Relaxed structures from a DFT study of the recoil ejection of SiF2 from the surface of α-quartz SiO2(0001) with 9.7 geminal silanols per nm², then modified (OH replaced by F: 6.3 per nm²)

They can include metastable forms, forms that only their symmetry keeps from distorting, and reference structures, such as a clean host or a free molecule. Many lattices were held, and may come from another functional. Learned potentials proposed many of the starting structures, and made any amorphous part.

A slab (9 F, 19 H, 75 O and 35 Si atoms), relaxed in r2SCAN with the first 56 atoms held:
138
Lattice="12.8783 0 0 -6.4392 11.153 0 0 0 23.5" pbc="T T F"
O 4.898 0.035 2
H 0.004 0.703 2.009
O 0.299 1.628 2
H 8.283 2.296 2.009
O 8.578 3.221 2
H 3.683 3.89 2.009
O 3.978 4.815 2
H -0.916 5.483 2.009
O -0.621 6.408 2
H 7.363 7.076 2.009
O 7.658 8.001 2
H 2.764 8.669 2.009
O 3.058 9.595 2
H -1.836 10.263 2.009
H 6.634 0.006 2.192
H 2.035 1.599 2.192
H 10.314 3.192 2.192
H 5.714 4.786 2.192
H 1.115 6.379 2.192
H -3.484 7.972 2.192
H 4.794 9.565 2.192
O 7.541 0.274 2.441
O 2.942 1.867 2.441
O -1.658 3.46 2.441
O 6.621 5.053 2.441
O 2.022 6.647 2.441
O -2.578 8.24 2.441
O 5.701 9.833 2.441
Si 4.106 0.968 3.098
Si -0.493 2.562 3.098
Si 7.786 4.155 3.098
Si 3.187 5.748 3.098
Si -1.413 7.341 3.098
Si 6.866 8.935 3.098
Si 2.267 10.528 3.098
O 9.677 0.513 3.697
O 5.077 2.107 3.697
O 0.478 3.7 3.697
O 8.757 5.293 3.697
O 4.157 6.887 3.697
O -0.442 8.48 3.697
O -5.042 10.073 3.697
O -0.869 1.538 4.291
O 7.41 3.131 4.291
O 2.81 4.724 4.291
O -1.789 6.317 4.291
O 6.49 7.911 4.291
O 1.891 9.504 4.291
O -2.709 11.097 4.291
Si 10.744 0.739 4.89
Si 6.144 2.333 4.89
Si 1.545 3.926 4.89
Si -3.054 5.519 4.89
Si 5.225 7.113 4.89
Si 0.625 8.706 4.89
Si -3.974 10.299 4.89
O 6.616 0.922 5.504
O 2.024 2.526 5.532
O 10.294 4.108 5.507
O 5.693 5.705 5.517
O 1.107 7.304 5.518
O -3.49 8.887 5.494
O 4.801 10.488 5.504
O 10.036 1.577 6.076
O 5.473 3.183 6.1
O 0.849 4.778 6.077
O 9.137 6.366 6.09
O 4.542 7.953 6.087
O -0.082 9.548 6.077
O -4.638 11.14 6.099
Si 1.742 1.471 6.726
Si 9.996 3.06 6.701
Si 5.428 4.669 6.73
Si 0.814 6.258 6.716
Si -3.783 7.857 6.703
Si 4.484 9.442 6.695
Si -0.125 11.031 6.7
O 3.009 9.669 7.299
O 4.864 0.129 7.362
O 0.27 1.659 7.36
O 8.554 3.303 7.377
O 3.993 4.897 7.433
O -0.63 6.51 7.389
O 7.645 8.125 7.359
O -1.761 3.238 7.848
O 7.422 0.066 7.859
O 2.847 1.674 7.897
O 6.563 4.891 7.865
O 1.936 6.441 7.865
O -2.672 8.062 7.859
O 5.572 9.633 7.878
Si 4.145 0.965 8.542
Si -0.468 2.537 8.497
Si 7.842 4.178 8.538
Si -1.374 7.383 8.531
Si 6.882 8.952 8.519
Si 2.293 10.516 8.472
Si 3.213 5.754 8.566
O 9.75 0.49 9.01
O 0.554 3.66 9.024
O 8.883 5.249 9.146
O -0.388 8.518 9.116
O -5.037 10.096 9.138
O 5.167 2.033 9.184
O 4.184 6.89 9.175
O 6.49 7.972 9.738
O 1.92 9.567 9.717
O -0.896 1.621 9.762
O 7.402 3.246 9.775
O 2.76 4.806 9.795
O -1.784 6.458 9.786
O -2.721 11.141 9.759
Si 10.696 0.807 10.273
Si 1.48 3.982 10.303
Si 5.296 7.081 10.321
Si 0.702 8.694 10.301
Si -3.942 10.263 10.305
Si 6.235 2.316 10.364
Si -2.95 5.508 10.353
F 5.885 5.683 10.759
F -3.373 8.862 10.756
F 2.006 2.634 10.943
O -2.157 4.228 10.944
F 4.768 10.616 10.928
O 7.051 1.046 10.956
O 1.3 7.38 10.951
H 10.297 3.389 11.23
H 0.876 6.539 11.215
H 6.639 0.235 11.294
H 8.91 1.502 11.407
O 9.868 1.697 11.357
H -0.349 4.607 11.401
O 0.607 4.825 11.383
F -0.016 9.605 11.414
F 5.466 3.03 11.542
F 9.141 6.21 11.529
F 4.674 7.741 11.601
F -4.592 10.921 11.573
